Relaxed surfaces of WO3 (Cc)

Miller indices refer to the conventional cell with roughly a = 10.4 Å, b = 10.2 Å, c = 7.3 Å, beta = 135.7°. A slab's termination, or an adsorbate's site, needn't be the most stable one. Unless it was free, the lattice is the bulk crystal's, which may come from another functional.

A (11-1) slab (24 O and 8 W atoms), relaxed in r2SCAN with the first 13 atoms held:
32
Lattice="7.2491 0 0 -3.6765 6.2734 0 0 0 25.2097" pbc="T T F"
O -0.526 2.984 11.12
O 2.131 2.931 11.207
O 0.854 5.276 11.19
W 0.63 1.622 11.316
W -0.909 4.992 11.417
W 2.716 4.592 11.704
O 6.757 0.273 11.836
O 2.18 0.369 11.815
O 4.478 4.286 11.899
O 0.729 2.154 13.332
O -0.544 4.49 13.311
O 2.129 4.439 13.394
W 0.578 3.564 14.421
O 0.329 0.111 7.034
O 1.722 0.199 7.326
O 4.377 3.697 7.712
W -2.936 5.205 8.47
O 0.747 1.06 9.681
O -1.412 5.058 9.66
O 3.028 4.972 9.763
O 2.047 2.875 15.722
O 0.673 5.296 15.736
O -0.658 2.896 15.753
W 2.439 2.658 17.429
W 0.676 5.699 17.436
W -1.076 2.67 17.51
O 3.053 0.858 17.59
O 4.312 3.115 17.584
O 5.638 0.85 17.689
O 2.024 4.453 18.005
O 0.726 2.164 18.114
O -0.634 4.461 18.109

A (021) slab (36 O and 12 W atoms), relaxed in r2SCAN with the first 20 atoms held:
48
Lattice="7.2194 0 0 0.0607 10.3672 0 0 0 25.6752" pbc="T T F"
O 4.947 7.711 10.998
O 5.987 10.281 10.98
O 2.273 7.724 11.093
O 1.44 10.302 11.086
W 5.559 8.974 12.121
O 7.197 1.8 12.362
O 3.648 5.833 12.358
O 0.067 8.424 12.371
O 3.679 9.575 12.408
W 1.946 9.033 12.635
O 5.047 7.674 13.671
O 5.88 10.301 13.657
O 2.37 7.708 13.772
O 1.34 10.301 13.759
W 6.963 1.249 14.091
W 3.897 6.371 14.089
O 1.299 2.506 14.608
O 2.338 5.077 14.589
O 5.845 2.52 14.702
O 5.011 5.097 14.696
O 1.882 3.859 7.168
O 5.424 3.841 7.363
O 3.558 7.781 8.618
O 0.14 10.122 8.611
W 1.851 3.798 8.85
W 5.448 3.815 9.046
O 0.072 4.264 9.326
O 1.394 2.035 9.352
O 3.611 3.319 9.353
O 2.271 5.524 9.496
O 6.012 2.104 9.65
O 4.883 5.495 9.706
W 0.181 0.78 9.942
W 3.476 6.82 9.998
W 1.92 3.76 15.711
O 3.659 3.234 15.977
W 5.514 3.84 16.03
O 0.026 4.339 15.99
O 7.173 0.48 16.069
O 3.648 7.122 16.068
O 2.118 5.056 17.343
O 1.513 2.507 17.36
O 5.832 2.564 17.471
O 5.027 5.072 17.46
W 0.083 1.441 17.563
W 3.528 6.153 17.555
O 0.163 0.47 18.959
O 3.42 7.117 18.953
